Relaxed structures from a DFT study of octafluorocyclobutane adsorbed on TiN(111), with a full layer of NH in the places of the next N

They can include metastable forms and reference structures, such as a clean host or a free molecule. Learned potentials proposed many of the starting structures, and made any amorphous part.

A slab (C4F8H12N48O12Ti48), relaxed in r2SCAN+rVV10 with the first 48 atoms held:
132
Lattice="10.3475 0 0 -5.1737 8.9612 0 0 0 31" pbc="T T F"
O 1.725 0 5
O 6.898 0 5
O -0.862 1.494 5
O 4.311 1.494 5
O 1.725 2.987 5
O 6.898 2.987 5
O -0.862 4.481 5
O 4.311 4.481 5
O -3.449 5.974 5
O 1.725 5.974 5
O -0.862 7.468 5
O 4.311 7.468 5
Ti 3.449 0 5.95
Ti 8.623 0 5.95
Ti 0.862 1.494 5.95
Ti 6.036 1.494 5.95
Ti -1.725 2.987 5.95
Ti 3.449 2.987 5.95
Ti 0.862 4.481 5.95
Ti 6.036 4.481 5.95
Ti -1.725 5.974 5.95
Ti 3.449 5.974 5.95
Ti -4.311 7.468 5.95
Ti 0.862 7.468 5.95
N 0 0 7.17
N 5.174 0 7.17
N 2.587 1.494 7.17
N 7.761 1.494 7.17
N 0 2.987 7.17
N 5.174 2.987 7.17
N -2.587 4.481 7.17
N 2.587 4.481 7.17
N 0 5.974 7.17
N 5.174 5.974 7.17
N -2.587 7.468 7.17
N 2.587 7.468 7.17
Ti 1.725 0 8.389
Ti 6.898 0 8.389
Ti -0.862 1.494 8.389
Ti 4.311 1.494 8.389
Ti 1.725 2.987 8.389
Ti 6.898 2.987 8.389
Ti -0.862 4.481 8.389
Ti 4.311 4.481 8.389
Ti -3.449 5.974 8.389
Ti 1.725 5.974 8.389
Ti -0.862 7.468 8.389
Ti 4.311 7.468 8.389
N 3.449 0 9.611
N 8.623 0 9.611
N 0.863 1.494 9.611
N 6.036 1.494 9.611
N -1.724 2.988 9.611
N 3.449 2.987 9.611
N 0.863 4.481 9.611
N 6.036 4.481 9.611
N -1.724 5.975 9.611
N 3.449 5.974 9.611
N -4.312 7.468 9.611
N 0.862 7.468 9.611
Ti 0.001 0.002 10.835
Ti 5.174 0.001 10.835
Ti 2.587 1.495 10.835
Ti 7.762 1.495 10.835
Ti 0 2.987 10.835
Ti 5.175 2.989 10.835
Ti -2.587 4.481 10.835
Ti 2.587 4.481 10.835
Ti 0 5.975 10.836
Ti 5.174 5.975 10.835
Ti -2.587 7.468 10.835
Ti 2.588 7.469 10.835
N 1.725 0.001 12.052
N 6.899 0 12.051
N -0.862 1.495 12.052
N 4.312 1.494 12.051
N 1.725 2.987 12.051
N 6.899 2.988 12.052
N -0.862 4.481 12.051
N 4.312 4.481 12.052
N -3.449 5.974 12.051
N 1.725 5.975 12.052
N -0.862 7.468 12.052
N 4.312 7.468 12.051
Ti 3.451 0.003 13.286
Ti 8.625 0.006 13.283
Ti 0.865 1.498 13.286
Ti 6.04 1.498 13.283
Ti -1.721 2.993 13.286
Ti 3.453 2.989 13.283
Ti 0.866 4.484 13.283
Ti 6.039 4.485 13.285
Ti -1.724 5.979 13.284
Ti 3.451 5.978 13.286
Ti -4.312 7.472 13.283
Ti 0.864 7.471 13.289
N 0 0.001 14.357
N 5.175 0.003 14.353
N 2.588 1.494 14.357
N 7.761 1.494 14.357
N 0.001 2.99 14.358
N 5.175 2.988 14.356
N -2.585 4.483 14.358
N 2.588 4.48 14.353
N 0 5.975 14.353
N 5.173 5.976 14.357
N -2.588 7.469 14.354
N 2.588 7.47 14.353
H 5.174 0.006 15.366
H 2.583 1.483 15.372
H 7.755 1.485 15.371
H -0.005 2.984 15.373
H 5.171 2.977 15.371
H 2.587 4.455 15.367
H 7.759 4.474 15.373
H -0.02 5.938 15.365
H 5.166 5.965 15.372
H -2.607 7.455 15.367
H 2.591 7.469 15.366
H 5.166 8.954 15.371
F 1.928 5.936 17.181
F -1.005 7.672 17.201
F 1.501 8.556 17.448
F -0.56 5.075 17.629
C 1.448 6.282 18.383
C -0.458 7.41 18.396
C 1.061 7.803 18.459
C -0.066 5.898 18.558
F 2.263 5.849 19.344
F -1.22 7.912 19.368
F 1.399 8.359 19.628
F -0.337 5.426 19.78

A slab (C4F8H12N48O12Ti48), relaxed in r2SCAN+rVV10 with the first 48 atoms held:
132
Lattice="10.3475 0 0 -5.1737 8.9612 0 0 0 31" pbc="T T F"
O 1.725 0 5
O 6.898 0 5
O -0.862 1.494 5
O 4.311 1.494 5
O 1.725 2.987 5
O 6.898 2.987 5
O -0.862 4.481 5
O 4.311 4.481 5
O -3.449 5.974 5
O 1.725 5.974 5
O -0.862 7.468 5
O 4.311 7.468 5
Ti 3.449 0 5.95
Ti 8.623 0 5.95
Ti 0.862 1.494 5.95
Ti 6.036 1.494 5.95
Ti -1.725 2.987 5.95
Ti 3.449 2.987 5.95
Ti 0.862 4.481 5.95
Ti 6.036 4.481 5.95
Ti -1.725 5.974 5.95
Ti 3.449 5.974 5.95
Ti -4.311 7.468 5.95
Ti 0.862 7.468 5.95
N 0 0 7.17
N 5.174 0 7.17
N 2.587 1.494 7.17
N 7.761 1.494 7.17
N 0 2.987 7.17
N 5.174 2.987 7.17
N -2.587 4.481 7.17
N 2.587 4.481 7.17
N 0 5.974 7.17
N 5.174 5.974 7.17
N -2.587 7.468 7.17
N 2.587 7.468 7.17
Ti 1.725 0 8.389
Ti 6.898 0 8.389
Ti -0.862 1.494 8.389
Ti 4.311 1.494 8.389
Ti 1.725 2.987 8.389
Ti 6.898 2.987 8.389
Ti -0.862 4.481 8.389
Ti 4.311 4.481 8.389
Ti -3.449 5.974 8.389
Ti 1.725 5.974 8.389
Ti -0.862 7.468 8.389
Ti 4.311 7.468 8.389
N 3.449 0 9.61
N 8.623 0.001 9.611
N 0.862 1.494 9.611
N 6.036 1.494 9.611
N -1.725 2.987 9.611
N 3.45 2.987 9.611
N 0.862 4.481 9.611
N 6.036 4.481 9.61
N -1.725 5.974 9.611
N 3.449 5.975 9.611
N -4.311 7.468 9.611
N 0.863 7.468 9.611
Ti 0 0.001 10.836
Ti 5.174 0.002 10.835
Ti 2.588 1.493 10.835
Ti 7.761 1.494 10.836
Ti 0 2.987 10.835
Ti 5.175 2.988 10.835
Ti -2.587 4.481 10.835
Ti 2.587 4.481 10.834
Ti 0 5.975 10.834
Ti 5.175 5.975 10.834
Ti -2.587 7.469 10.835
Ti 2.588 7.469 10.835
N 1.725 0 12.053
N 6.899 0.001 12.052
N -0.862 1.494 12.053
N 4.312 1.493 12.052
N 1.724 2.987 12.051
N 6.899 2.987 12.053
N -0.862 4.48 12.051
N 4.313 4.481 12.05
N -3.45 5.974 12.052
N 1.725 5.974 12.051
N -0.862 7.469 12.05
N 4.312 7.469 12.052
Ti 3.451 0.003 13.286
Ti 8.626 0.005 13.287
Ti 0.865 1.497 13.286
Ti 6.038 1.497 13.286
Ti -1.722 2.991 13.286
Ti 3.452 2.989 13.28
Ti 0.865 4.485 13.287
Ti 6.037 4.484 13.287
Ti -1.724 5.978 13.281
Ti 3.452 5.979 13.282
Ti -4.31 7.471 13.285
Ti 0.866 7.472 13.283
N 2.588 4.482 14.347
N 0 5.975 14.348
N 0.001 0.001 14.357
N 5.175 -0.001 14.358
N 2.588 1.495 14.357
N 7.761 1.495 14.358
N 0.001 2.989 14.356
N 5.173 2.988 14.357
N -2.586 4.482 14.357
N 5.173 5.974 14.357
N -2.586 7.467 14.357
N 2.588 7.468 14.355
H 2.585 1.487 15.371
H 7.755 1.486 15.372
H -0.001 2.981 15.37
H 5.165 2.977 15.372
H 2.611 4.458 15.358
H 7.759 4.475 15.372
H -0.027 5.98 15.36
H 5.164 5.966 15.372
H -2.592 7.455 15.371
H 2.58 7.451 15.369
H -0.002 8.948 15.372
H 5.171 8.952 15.372
F 1.855 3.315 17.328
F -0.445 4.649 17.336
F 3.197 5.621 17.369
F 0.896 6.953 17.369
C 1.655 4.045 18.432
C 0.295 4.835 18.436
C 2.444 5.406 18.455
C 1.085 6.195 18.456
F 1.846 3.291 19.517
F -0.449 4.626 19.525
F 3.176 5.586 19.558
F 0.881 6.922 19.558

A slab (C4F8H12N48O12Ti48), relaxed in r2SCAN+rVV10 with the first 48 atoms held:
132
Lattice="10.3475 0 0 -5.1737 8.9612 0 0 0 31" pbc="T T F"
O 1.725 0 5
O 6.898 0 5
O -0.862 1.494 5
O 4.311 1.494 5
O 1.725 2.987 5
O 6.898 2.987 5
O -0.862 4.481 5
O 4.311 4.481 5
O -3.449 5.974 5
O 1.725 5.974 5
O -0.862 7.468 5
O 4.311 7.468 5
Ti 3.449 0 5.95
Ti 8.623 0 5.95
Ti 0.862 1.494 5.95
Ti 6.036 1.494 5.95
Ti -1.725 2.987 5.95
Ti 3.449 2.987 5.95
Ti 0.862 4.481 5.95
Ti 6.036 4.481 5.95
Ti -1.725 5.974 5.95
Ti 3.449 5.974 5.95
Ti -4.311 7.468 5.95
Ti 0.862 7.468 5.95
N 0 0 7.17
N 5.174 0 7.17
N 2.587 1.494 7.17
N 7.761 1.494 7.17
N 0 2.987 7.17
N 5.174 2.987 7.17
N -2.587 4.481 7.17
N 2.587 4.481 7.17
N 0 5.974 7.17
N 5.174 5.974 7.17
N -2.587 7.468 7.17
N 2.587 7.468 7.17
Ti 1.725 0 8.389
Ti 6.898 0 8.389
Ti -0.862 1.494 8.389
Ti 4.311 1.494 8.389
Ti 1.725 2.987 8.389
Ti 6.898 2.987 8.389
Ti -0.862 4.481 8.389
Ti 4.311 4.481 8.389
Ti -3.449 5.974 8.389
Ti 1.725 5.974 8.389
Ti -0.862 7.468 8.389
Ti 4.311 7.468 8.389
N 3.45 0.001 9.611
N 8.623 0 9.61
N 0.863 1.494 9.61
N 6.036 1.494 9.61
N -1.724 2.987 9.611
N 3.449 2.988 9.611
N 0.863 4.481 9.611
N 6.036 4.481 9.611
N -1.724 5.975 9.61
N 3.449 5.974 9.611
N -4.312 7.468 9.61
N 0.862 7.468 9.611
Ti 0 0.002 10.834
Ti 5.175 0.002 10.835
Ti 2.587 1.496 10.835
Ti 7.761 1.494 10.835
Ti 0.001 2.988 10.835
Ti 5.174 2.987 10.835
Ti -2.586 4.482 10.834
Ti 2.587 4.482 10.836
Ti 0.001 5.976 10.835
Ti 5.173 5.975 10.834
Ti -2.586 7.469 10.834
Ti 2.587 7.469 10.836
N 1.724 0.002 12.05
N 6.898 0.001 12.052
N -0.862 1.494 12.052
N 4.312 1.495 12.052
N 1.725 2.988 12.053
N 6.898 2.987 12.05
N -0.862 4.482 12.051
N 4.311 4.481 12.052
N -3.449 5.975 12.05
N 1.725 5.975 12.053
N -0.862 7.468 12.051
N 4.311 7.469 12.051
Ti 3.453 0.006 13.28
Ti 8.625 0.004 13.285
Ti 0.865 1.497 13.287
Ti 6.039 1.499 13.286
Ti -1.721 2.99 13.281
Ti 3.452 2.991 13.285
Ti 0.864 4.484 13.286
Ti 6.037 4.485 13.283
Ti -1.723 5.978 13.287
Ti 3.45 5.978 13.286
Ti -4.311 7.472 13.282
Ti 0.864 7.473 13.285
N -2.587 4.482 14.348
N -2.587 7.469 14.346
N 0.002 0 14.357
N 5.173 0.001 14.356
N 2.588 1.493 14.357
N 7.762 1.496 14.357
N 0 2.989 14.357
N 5.176 2.99 14.357
N 2.587 4.482 14.357
N 0 5.976 14.356
N 5.174 5.976 14.355
N 2.587 7.469 14.357
H 2.585 1.482 15.372
H 7.759 1.487 15.371
H -0.01 2.98 15.371
H 5.171 2.986 15.372
H 7.753 4.446 15.36
H 2.582 4.471 15.372
H -0.009 5.969 15.37
H 5.176 5.968 15.369
H -2.596 7.491 15.358
H 2.582 7.461 15.372
H 5.17 8.948 15.371
H -0.009 8.954 15.371
F -1.229 4.758 17.334
F -1.224 7.417 17.316
F 6.452 4.775 17.359
F -3.891 7.434 17.36
C -1.762 5.31 18.43
C 7.012 5.316 18.448
C -3.329 6.888 18.446
C -1.756 6.882 18.422
F -1.212 4.773 19.523
F 6.481 4.777 19.548
F -3.85 7.433 19.549
F -1.197 7.429 19.505

A slab (C4F8H12N48O12Ti48), relaxed in rev-vdW-DF2 with the first 48 atoms held:
132
Lattice="10.362 0 0 -5.181 8.9737 0 0 0 31.0434" pbc="T T F"
O 1.727 0 5.007
O 6.908 0 5.007
O -0.863 1.496 5.007
O 4.317 1.496 5.007
O 1.727 2.991 5.007
O 6.908 2.991 5.007
O -0.863 4.487 5.007
O 4.317 4.487 5.007
O -3.454 5.982 5.007
O 1.727 5.982 5.007
O -0.863 7.479 5.007
O 4.317 7.479 5.007
Ti 3.454 0 5.958
Ti 8.635 0 5.958
Ti 0.863 1.496 5.958
Ti 6.045 1.496 5.958
Ti -1.727 2.991 5.958
Ti 3.454 2.991 5.958
Ti 0.863 4.487 5.958
Ti 6.045 4.487 5.958
Ti -1.727 5.982 5.958
Ti 3.454 5.982 5.958
Ti -4.317 7.479 5.958
Ti 0.863 7.479 5.958
N 0 0 7.18
N 5.181 0 7.18
N 2.591 1.496 7.18
N 7.772 1.496 7.18
N 0 2.991 7.18
N 5.181 2.991 7.18
N -2.591 4.487 7.18
N 2.591 4.487 7.18
N 0 5.982 7.18
N 5.181 5.982 7.18
N -2.591 7.479 7.18
N 2.591 7.479 7.18
Ti 1.727 0 8.401
Ti 6.908 0 8.401
Ti -0.863 1.496 8.401
Ti 4.317 1.496 8.401
Ti 1.727 2.991 8.401
Ti 6.908 2.991 8.401
Ti -0.863 4.487 8.401
Ti 4.317 4.487 8.401
Ti -3.454 5.982 8.401
Ti 1.727 5.982 8.401
Ti -0.863 7.479 8.401
Ti 4.317 7.479 8.401
N 3.454 0.001 9.624
N 8.635 0.001 9.623
N 0.864 1.496 9.624
N 6.045 1.496 9.624
N -1.727 2.992 9.623
N 3.454 2.991 9.624
N 0.864 4.487 9.623
N 6.044 4.487 9.624
N -1.727 5.983 9.623
N 3.454 5.983 9.623
N -4.318 7.479 9.623
N 0.864 7.479 9.623
Ti 0.001 5.984 10.849
Ti 2.591 7.48 10.85
Ti 0.001 0.002 10.85
Ti 5.181 0.002 10.85
Ti 2.591 1.497 10.851
Ti 7.773 1.498 10.85
Ti 0 2.992 10.85
Ti 5.182 2.993 10.851
Ti -2.59 4.488 10.85
Ti 2.592 4.488 10.85
Ti 5.182 5.984 10.85
Ti -2.591 7.48 10.85
N 1.727 0.001 12.069
N 6.908 0.001 12.067
N -0.863 1.497 12.068
N 4.318 1.497 12.068
N 1.727 2.992 12.068
N 6.908 2.992 12.069
N -0.864 4.487 12.066
N 4.318 4.487 12.068
N -3.454 5.983 12.068
N 1.727 5.984 12.066
N -0.863 7.479 12.066
N 4.318 7.479 12.066
Ti 3.456 0.003 13.301
Ti 8.637 0.004 13.297
Ti 0.865 1.499 13.301
Ti 6.046 1.499 13.301
Ti -1.725 2.995 13.302
Ti 3.456 2.994 13.302
Ti 0.866 4.49 13.298
Ti 6.046 4.491 13.301
Ti -1.726 5.986 13.297
Ti 3.456 5.985 13.298
Ti -4.316 7.482 13.302
Ti 0.866 7.481 13.302
N -0.001 0.001 14.382
N 5.182 0 14.38
N 2.591 1.496 14.383
N 7.772 1.496 14.382
N 0 2.994 14.383
N 5.181 2.992 14.383
N -2.589 4.489 14.382
N 2.591 4.488 14.38
N 0.001 5.984 14.374
N 5.18 5.984 14.383
N -2.59 7.479 14.382
N 2.591 7.479 14.375
H 2.586 1.488 15.407
H 7.768 1.484 15.406
H 0 2.992 15.407
H 5.178 2.985 15.407
H 2.581 4.489 15.404
H 7.769 4.485 15.406
H -0.022 5.964 15.396
H 5.169 5.976 15.407
H -2.591 7.468 15.406
H 2.603 7.479 15.397
H -0.001 8.962 15.404
H 5.173 8.968 15.406
F -0.62 7.303 17.442
F 0.653 4.939 17.537
F 2.998 6.239 17.508
F 1.724 8.604 17.465
C 0.863 5.727 18.617
C 2.246 6.483 18.607
C 0.106 7.11 18.569
C 1.49 7.866 18.576
F -0.666 7.357 19.644
F 0.633 5.015 19.739
F 2.994 6.285 19.71
F 1.694 8.629 19.668

A slab (C4F8H12N48O12Ti48), relaxed in vdW-DF2 with the first 48 atoms held:
132
Lattice="10.6041 0 0 -5.3021 9.1834 0 0 0 31.7688" pbc="T T F"
O 1.768 0 5.124
O 7.069 0 5.124
O -0.883 1.531 5.124
O 4.418 1.531 5.124
O 1.768 3.061 5.124
O 7.069 3.061 5.124
O -0.883 4.592 5.124
O 4.418 4.592 5.124
O -3.535 6.122 5.124
O 1.768 6.122 5.124
O -0.883 7.653 5.124
O 4.418 7.653 5.124
Ti 3.534 0 6.098
Ti 8.837 0 6.098
Ti 0.883 1.531 6.098
Ti 6.186 1.531 6.098
Ti -1.768 3.061 6.098
Ti 3.534 3.061 6.098
Ti 0.883 4.592 6.098
Ti 6.186 4.592 6.098
Ti -1.768 6.122 6.098
Ti 3.534 6.122 6.098
Ti -4.418 7.653 6.098
Ti 0.883 7.653 6.098
N 0 0 7.348
N 5.302 0 7.348
N 2.651 1.531 7.348
N 7.953 1.531 7.348
N 0 3.061 7.348
N 5.302 3.061 7.348
N -2.651 4.592 7.348
N 2.651 4.592 7.348
N 0 6.122 7.348
N 5.302 6.122 7.348
N -2.651 7.653 7.348
N 2.651 7.653 7.348
Ti 1.768 0 8.597
Ti 7.069 0 8.597
Ti -0.883 1.531 8.597
Ti 4.418 1.531 8.597
Ti 1.768 3.061 8.597
Ti 7.069 3.061 8.597
Ti -0.883 4.592 8.597
Ti 4.418 4.592 8.597
Ti -3.535 6.122 8.597
Ti 1.768 6.122 8.597
Ti -0.883 7.653 8.597
Ti 4.418 7.653 8.597
N 3.535 0.001 9.848
N 8.837 0.001 9.847
N 0.884 1.531 9.848
N 6.186 1.531 9.848
N -1.767 3.062 9.847
N 3.535 3.061 9.848
N 0.884 4.592 9.847
N 6.186 4.592 9.848
N -1.768 6.123 9.847
N 3.535 6.122 9.847
N -4.418 7.653 9.847
N 0.884 7.654 9.847
Ti 0.002 0.001 11.103
Ti 5.303 0.002 11.102
Ti 2.652 1.532 11.104
Ti 7.955 1.533 11.103
Ti 0 3.062 11.102
Ti 5.302 3.063 11.104
Ti -2.651 4.592 11.102
Ti 2.652 4.592 11.102
Ti 0.001 6.124 11.1
Ti 5.304 6.124 11.103
Ti -2.652 7.654 11.102
Ti 2.651 7.655 11.1
N 1.767 0 12.348
N 7.069 0.001 12.344
N -0.883 1.532 12.347
N 4.418 1.531 12.347
N 1.768 3.061 12.346
N 7.07 3.062 12.348
N -0.884 4.591 12.344
N 4.419 4.592 12.346
N -3.535 6.123 12.346
N 1.767 6.123 12.343
N -0.884 7.654 12.344
N 4.42 7.653 12.345
Ti 3.537 0.003 13.617
Ti 8.838 0.004 13.613
Ti 0.885 1.535 13.617
Ti 6.187 1.533 13.617
Ti -1.766 3.064 13.62
Ti 3.536 3.065 13.62
Ti 0.886 4.595 13.612
Ti 6.188 4.596 13.618
Ti -1.766 6.126 13.61
Ti 3.537 6.125 13.613
Ti -4.416 7.657 13.62
Ti 0.886 7.655 13.616
N 10.603 0 14.695
N 2.651 1.531 14.696
N 7.953 1.529 14.695
N 0 3.064 14.696
N 5.302 3.062 14.696
N -2.649 4.594 14.695
N 2.65 4.593 14.692
N 0.001 6.123 14.683
N 5.301 6.123 14.696
N -2.649 7.652 14.695
N 2.651 7.653 14.685
N 0.001 9.182 14.693
H 2.648 1.524 15.715
H 7.949 1.516 15.715
H 0.003 3.07 15.716
H 5.301 3.056 15.716
H -2.648 4.595 15.715
H 2.64 4.602 15.712
H -0.023 6.105 15.7
H 5.287 6.118 15.715
H -2.641 7.643 15.714
H 2.66 7.653 15.703
H 0.004 9.168 15.712
H 5.294 9.18 15.715
F -0.711 7.455 17.695
F 1.689 8.72 17.73
F 0.503 5.023 17.81
F 2.904 6.285 17.752
C 0.024 7.24 18.841
C 0.745 5.834 18.896
C 2.151 6.554 18.874
C 1.43 7.961 18.85
F -0.767 7.518 19.921
F 0.496 5.118 20.034
F 2.925 6.329 19.978
F 1.661 8.731 19.957
